Relaxed point defects in Cd4ZnS5 (R3m)

Each is one defect in a periodic cell, named by the atoms that it adds and removes. Nearby atoms may have rearranged, and its site needn't be the most stable one. Unless it was free, the lattice is the bulk crystal's, which may come from another functional.

Si in place of one S atom (Cd28S34SiZn7, charge +2), loosely relaxed in r2SCAN:
70
Lattice="-8.156 -7.0633 0 2.039 -10.595 0 0 -2.3544 16.7909" pbc="T T T"
Cd -2.079 -3.531 0.027
Cd -2.017 -10.597 0.058
S -3.95 -13.979 2.436
S -0.14 -6.921 2.44
S -6.15 -10.523 2.51
S -4.104 -7.032 2.494
S -1.996 -10.563 2.599
S -2.063 -3.489 2.561
Cd -6.123 -14.988 2.795
S -6.095 -17.381 3.409
Cd -4.111 -11.659 3.433
Cd -2.075 -8.204 3.446
Cd -4.086 -4.719 3.456
Cd -0.001 -4.61 3.472
Cd -0.084 -11.828 3.598
Cd -5.995 -8.251 3.578
Si -6.398 -16.914 5.608
S -4.103 -11.867 5.992
S -2.216 -8.144 5.974
S -4.261 -4.894 5.978
S -0.079 -4.787 6.003
S 0.561 -11.702 6.067
S -5.898 -8.616 6.07
Zn -0.135 -8.864 6.548
Zn -4.218 -16.897 6.646
Zn -2.205 -5.885 6.742
Zn 0.218 -2.533 6.735
Zn -3.937 -9.561 6.806
Zn -2.61 -13.421 6.871
Zn -6.187 -12.349 6.88
S 0.024 -9.366 8.843
S -4.076 -16.503 8.932
S -6.099 -12.971 9.032
S -1.998 -12.967 8.98
S -2.06 -5.89 9.015
S 0.089 -2.406 9.046
S -4.034 -9.482 9.087
Cd -6.132 -17.659 9.823
Cd -4.03 -14.173 9.918
Cd -1.93 -10.579 9.872
Cd -4.107 -7.087 9.888
Cd -0.028 -7.092 9.899
Cd -1.977 -3.543 9.901
Cd -6.071 -10.622 10.06
S -6.117 -17.657 12.373
S -4.065 -14.124 12.424
S -2.025 -10.594 12.397
S 0.007 -7.089 12.409
S -4.056 -7.028 12.405
S -1.994 -3.499 12.428
S -6.101 -10.593 12.56
Cd -6.101 -15.318 13.295
Cd -1.996 -15.272 13.288
Cd -4.028 -11.784 13.349
Cd 0.001 -11.736 13.315
Cd -6.089 -8.18 13.287
Cd -2.047 -8.246 13.296
Cd -0.007 -4.765 13.32
S -6.112 -15.273 15.838
S -1.974 -15.236 15.825
S -2.1 -8.191 15.826
S -4.026 -11.78 15.886
S -0.032 -11.704 15.888
S -6.065 -8.172 15.862
S -0.003 -4.77 15.889
Cd 0.016 -2.354 16.197
Cd -4.022 -16.376 16.666
Cd -0.043 -9.305 16.674
Cd -6.061 -12.936 16.765
Cd -4.068 -9.443 16.76

Si in place of one S atom (Cd28S34SiZn7, charge +4), relaxed in r2SCAN:
70
Lattice="-8.156 -7.0633 0 2.039 -10.595 0 0 -2.3544 16.7909" pbc="T T T"
Cd -2.015 -10.582 0.016
Cd -2.064 -3.484 0.043
S -3.858 -14.042 2.405
S -6.085 -10.778 2.365
S -3.917 -7.002 2.529
S -0.025 -7.017 2.522
S -1.941 -10.604 2.583
S -1.982 -3.456 2.593
Cd -6.002 -15.058 2.787
Cd -5.745 -8.5 3.114
S -5.801 -17.528 3.258
Cd -4.02 -11.752 3.388
Cd 0.071 -11.745 3.447
Cd 0.031 -4.662 3.438
Cd -1.967 -8.284 3.456
Cd -4.003 -4.687 3.459
Si -5.513 -17.562 5.432
S -6.291 -8.762 5.744
S -4.223 -11.75 5.961
S 0.652 -11.275 6.003
S -2.207 -8.246 6.003
S -0.196 -4.793 5.982
S -4.13 -4.663 6.003
Zn -4.051 -16.253 6.747
Zn -4.09 -9.458 6.764
Zn -2.155 -5.927 6.795
Zn -2.689 -13.217 6.907
Zn -6.284 -12.282 6.887
Zn -0.059 -2.643 6.852
Zn -0.571 -9.492 6.985
S -4.163 -16.373 8.982
S -6.17 -12.947 9.006
S -2.064 -12.814 8.999
S -4.223 -9.381 9.017
S -2.161 -5.845 9.044
S -0.069 -9.342 9.123
S -0.042 -2.367 9.071
Cd -6.155 -17.645 9.92
Cd -4.074 -14.033 10.001
Cd -2.177 -10.47 10.026
Cd -4.198 -7.023 9.951
Cd -0.11 -6.95 9.973
Cd -2.122 -3.5 9.968
Cd -6.183 -10.619 10.072
S -6.132 -17.66 12.423
S -4.1 -6.999 12.436
S -4.109 -14.073 12.472
S -0.015 -14.055 12.457
S -6.151 -10.568 12.549
S -2.097 -10.533 12.499
S -0.027 -7.04 12.451
Cd -6.144 -15.309 13.28
Cd -2.048 -15.242 13.314
Cd -0.048 -11.698 13.337
Cd -6.105 -8.179 13.34
Cd -0.06 -4.713 13.346
Cd -4.098 -11.742 13.411
Cd -2.077 -8.171 13.36
S -6.117 -15.329 15.811
S -1.961 -15.222 15.838
S -4.029 -11.737 15.934
S -0.032 -11.685 15.906
S -6.04 -8.174 15.904
S -2.047 -8.146 15.884
S -0.005 -4.731 15.903
Cd -8.136 -9.381 16.179
Cd -4.008 -16.364 16.619
Cd -6.069 -12.976 16.601
Cd -0.029 -9.311 16.727
Cd -4.014 -9.392 16.759

Si in place of one S atom (Cd28S34SiZn7, charge +1, atomic moments summing to 0.5 μB), relaxed in r2SCAN:
70
Lattice="-8.156 -7.0633 0 2.039 -10.595 0 0 -2.3544 16.7909" pbc="T T T"
Cd 0.014 -7.036 0.037
Cd -6.126 -17.618 0.117
Cd -4.113 -14.087 0.073
S -6.141 -10.508 2.499
S -2.032 -10.518 2.506
S -4.09 -7.007 2.524
S -2.106 -3.45 2.488
S -4.14 -14.082 2.617
S -0.007 -6.999 2.581
S -6.137 -17.504 2.664
Cd -0.051 -4.605 3.348
Cd -4.082 -11.678 3.361
Cd -0.016 -11.716 3.445
Cd -6.131 -8.165 3.45
Cd -2.063 -8.181 3.454
Cd -4.103 -4.665 3.459
Cd -6.175 -15.162 3.702
S -3.975 -11.649 5.928
S -0.051 -4.551 5.918
S -0.049 -11.778 5.989
S -6.096 -8.272 5.997
S -2.078 -8.206 6.001
S -4.004 -4.736 6.003
Si -6.093 -15.44 6.446
Zn -6.097 -12.29 6.461
Zn -1.984 -13.016 6.644
Zn -0.117 -9.445 6.634
Zn -4.066 -9.349 6.623
Zn -2.023 -5.89 6.646
Zn -0.022 -2.244 6.614
Zn -3.966 -16.538 6.675
S -6.101 -13.893 8.104
S -3.954 -16.748 9.036
S -2.079 -13.051 8.958
S -0.075 -9.625 9.002
S -4.014 -9.524 8.969
S -1.941 -5.909 8.967
S -0.033 -2.427 8.952
Cd -4.048 -14.361 9.762
Cd 0.003 -7.251 9.777
Cd -6.125 -17.713 9.92
Cd -2.065 -3.582 9.932
Cd -2.067 -10.772 10.009
Cd -3.887 -7.168 9.959
Cd -6.11 -10.105 10.099
S -4.133 -14.109 12.284
S 0.06 -7.036 12.304
S -6.089 -17.68 12.447
S -0.039 -14.124 12.442
S -6.126 -10.593 12.501
S -2.016 -10.595 12.5
S -4.044 -7.085 12.473
Cd -6.112 -15.307 13.332
Cd -2.12 -15.29 13.311
Cd -4.053 -11.808 13.341
Cd -1.952 -8.207 13.347
Cd -0.052 -4.726 13.35
Cd 0.034 -11.782 13.401
Cd -6.094 -8.217 13.454
S -2.105 -15.274 15.846
S -6.125 -15.27 15.86
S -4.094 -11.744 15.859
S 0.012 -11.745 15.921
S -2.008 -8.204 15.874
S -0.029 -4.64 15.879
S -6.127 -8.208 15.962
Cd -2.082 -5.835 16.745
Cd -6.147 -12.911 16.756
Cd -2.052 -12.922 16.768
Cd -4.049 -9.392 16.781

Si in place of one S atom (Cd28S34SiZn7, charge +3, atomic moments summing to 0.5 μB), relaxed in r2SCAN:
70
Lattice="-8.156 -7.0633 0 2.039 -10.595 0 0 -2.3544 16.7909" pbc="T T T"
Cd -2.026 -10.586 0.016
Cd -2.083 -3.509 0.015
S -3.919 -13.983 2.415
S -6.146 -10.536 2.487
S -4.063 -7.026 2.499
S -0.123 -6.921 2.454
S -2.006 -10.556 2.566
S -2.05 -3.479 2.559
Cd -6.094 -14.958 2.75
S -6.064 -17.38 3.379
Cd -4.106 -11.67 3.396
Cd -2.046 -8.217 3.435
Cd -4.07 -4.714 3.437
Cd -0.084 -11.803 3.505
Cd -5.94 -8.279 3.515
Cd 0.006 -4.602 3.456
Si -6.3 -16.955 5.537
S -4.131 -11.848 5.965
S 0.507 -11.575 6.045
S -5.945 -8.557 6.041
S -2.131 -8.218 5.978
S -4.223 -4.89 5.971
S -0.098 -4.714 5.997
Zn -6.068 -6.278 6.687
Zn -2.134 -5.911 6.739
Zn -3.957 -9.547 6.777
Zn -0.26 -9.23 6.788
Zn 0.184 -2.492 6.801
Zn -2.674 -13.422 6.863
Zn -6.208 -12.332 6.859
S -4.098 -16.498 8.938
S -2.006 -12.962 8.948
S -6.105 -12.99 8.994
S 0.041 -9.4 9.006
S -2.073 -5.907 9.005
S -4.058 -9.48 9.051
S 0.062 -2.413 9.07
Cd -6.085 -17.699 9.927
Cd -4.031 -14.155 9.924
Cd -2 -10.605 9.924
Cd -4.115 -7.098 9.897
Cd -0.032 -7.048 9.927
Cd -2.017 -3.565 9.908
Cd -6.074 -10.655 10.045
S -6.111 -17.66 12.441
S -4.074 -14.121 12.416
S -2.047 -10.588 12.425
S 0.002 -7.081 12.422
S -4.061 -7.026 12.399
S -2.01 -3.494 12.419
S -6.114 -10.596 12.536
Cd -6.106 -15.302 13.31
Cd -2.008 -15.271 13.285
Cd -0.019 -11.739 13.322
Cd -6.071 -8.199 13.306
Cd -2.053 -8.232 13.307
Cd -0.022 -4.752 13.32
Cd -4.054 -11.788 13.354
S -6.117 -15.261 15.847
S -1.977 -15.227 15.813
S -2.095 -8.171 15.835
S -4.038 -11.763 15.883
S -0.037 -11.687 15.89
S -6.056 -8.168 15.874
S -0.014 -4.748 15.882
Cd 0.013 -2.332 16.168
Cd -4.024 -16.367 16.637
Cd -6.074 -12.916 16.734
Cd -0.046 -9.293 16.673
Cd -4.055 -9.431 16.753

Si in place of one S atom (Cd64S79SiZn16, charge -1, atomic moments summing to 0.5 μB), relaxed in r2SCAN:
160
Lattice="-8.156 -14.1267 0 8.156 -14.1267 0 0 -9.4178 16.7909" pbc="T T T"
Cd 0.001 -28.245 0.018
Cd -2.033 -24.687 0.015
Cd 2.04 -24.693 0.013
Cd -4.07 -21.167 0.02
Cd 4.079 -21.169 0.016
Cd -6.11 -17.65 0.012
Cd 6.122 -17.647 0.008
Cd -4.078 -14.108 0.003
Cd 0.006 -14.108 0.013
Cd 4.088 -14.102 0.004
Cd -2.036 -10.577 0.007
Cd 2.044 -10.575 0.007
Cd 0.004 -7.051 0.007
Cd 0.004 -21.153 0.056
S 0.004 -28.231 2.545
S -2.021 -24.655 2.543
S 2.031 -24.672 2.54
S -4.065 -21.16 2.547
S 4.074 -21.167 2.543
S -6.1 -17.645 2.538
S -2.063 -17.599 2.505
S 2.122 -17.577 2.477
S 6.129 -17.643 2.533
S -4.093 -14.086 2.528
S 0.008 -14.102 2.54
S 4.111 -14.073 2.529
S -2.036 -10.574 2.539
S 2.046 -10.568 2.539
S 0.004 -7.05 2.539
S 0.008 -21.072 2.578
Cd 0 -25.87 3.463
Cd -2.003 -22.293 3.511
Cd 2.013 -22.31 3.497
Cd -4.05 -18.808 3.51
Cd 4.083 -18.813 3.497
Cd 0.052 -18.63 3.466
Cd -6.113 -15.29 3.463
Cd -2.052 -15.258 3.468
Cd 6.122 -15.291 3.464
Cd 2.072 -15.246 3.471
Cd -4.091 -11.733 3.463
Cd 0.006 -11.746 3.469
Cd 4.104 -11.72 3.465
Cd -2.045 -8.215 3.471
Cd 2.056 -8.209 3.473
Cd 0.013 -4.689 3.465
S -0.002 -25.918 6.003
S 2.072 -22.453 6.022
S -2.077 -22.44 6.033
Si -0.012 -18.888 6.046
S -4.149 -18.83 6.032
S 4.144 -18.838 6.019
S -6.132 -15.298 6.001
S 6.124 -15.299 6.002
S -2.09 -15.238 5.993
S 2.081 -15.247 5.995
S -4.084 -11.776 6.002
S 0.002 -11.761 6.01
S 4.081 -11.778 6.003
S -2.032 -8.242 6.011
S 2.034 -8.239 6.013
S 0 -4.7 6.004
Zn -0.016 -16.507 6.47
Zn -2.009 -20.009 6.643
Zn 1.995 -20.034 6.586
Zn -4.088 -16.481 6.648
Zn 4.083 -16.491 6.644
Zn -2.051 -12.933 6.65
Zn -0.002 -30.605 6.657
Zn -2.039 -27.08 6.657
Zn 2.036 -27.08 6.655
Zn -4.087 -23.564 6.662
Zn -0.008 -23.556 6.653
Zn 4.087 -23.567 6.66
Zn -6.135 -19.999 6.66
Zn 6.132 -20.002 6.655
Zn 2.054 -12.941 6.651
Zn 0.003 -9.412 6.658
S -0.002 -16.497 8.89
S 0.001 -30.613 8.984
S -2.045 -27.082 8.984
S 2.041 -27.077 8.982
S -4.102 -23.563 8.993
S 4.095 -23.558 8.99
S -0.005 -23.547 8.984
S -2.097 -20.058 9.017
S 2.075 -20.057 8.979
S -6.131 -20.019 8.991
S 6.124 -20.021 8.987
S -4.07 -16.483 8.979
S 4.071 -16.493 8.975
S -2.029 -12.954 8.98
S 2.032 -12.963 8.98
S 0.001 -9.418 8.986
Cd -2.012 -17.684 9.84
Cd 2.008 -17.692 9.83
Cd -0.001 -28.255 9.881
Cd -2.046 -24.718 9.876
Cd 2.038 -24.712 9.874
Cd -4.115 -21.216 9.925
Cd -0.003 -21.168 9.86
Cd 4.091 -21.203 9.908
Cd -6.105 -17.661 9.88
Cd 6.11 -17.664 9.88
Cd -0.001 -14.184 9.86
Cd -4.07 -14.131 9.877
Cd 4.07 -14.144 9.879
Cd -2.028 -10.607 9.894
Cd 2.023 -10.618 9.896
Cd -0.005 -7.066 9.904
S 0.001 -28.247 12.417
S -2.043 -24.715 12.414
S 2.042 -24.714 12.413
S 0.001 -21.19 12.415
S 4.088 -21.189 12.446
S -6.114 -17.654 12.418
S -2.035 -17.655 12.397
S 2.036 -17.658 12.388
S 6.118 -17.654 12.418
S -4.076 -14.124 12.416
S 0.001 -14.133 12.407
S 4.08 -14.128 12.418
S -2.025 -10.586 12.427
S 2.032 -10.592 12.43
S 0.001 -7.05 12.439
S -4.091 -21.194 12.46
Cd -2.036 -29.427 13.342
Cd 2.04 -29.427 13.337
Cd -4.08 -25.897 13.329
Cd -0.001 -25.887 13.325
Cd 4.084 -25.891 13.321
Cd -2.033 -22.36 13.342
Cd 2.036 -22.358 13.341
Cd -4.068 -18.823 13.336
Cd 0.001 -18.831 13.327
Cd 4.069 -18.822 13.334
Cd -2.037 -15.309 13.334
Cd 2.038 -15.313 13.331
Cd 0.001 -11.787 13.344
Cd 0.002 -32.944 13.355
Cd -6.13 -22.369 13.365
Cd 6.125 -22.361 13.36
S 0.005 -32.92 15.887
S -2.032 -29.413 15.873
S 2.041 -29.416 15.868
S -4.087 -25.876 15.86
S 0.003 -25.874 15.858
S 4.106 -25.867 15.851
S -2.033 -22.353 15.878
S 2.043 -22.35 15.877
S -6.123 -22.346 15.893
S 6.131 -22.338 15.89
S -4.073 -18.815 15.873
S 0.003 -18.824 15.867
S 4.08 -18.812 15.871
S -2.035 -15.293 15.87
S 2.043 -15.295 15.868
S 0.008 -11.763 15.877
Cd 2.059 -27.045 16.747
Cd -2.043 -27.049 16.776
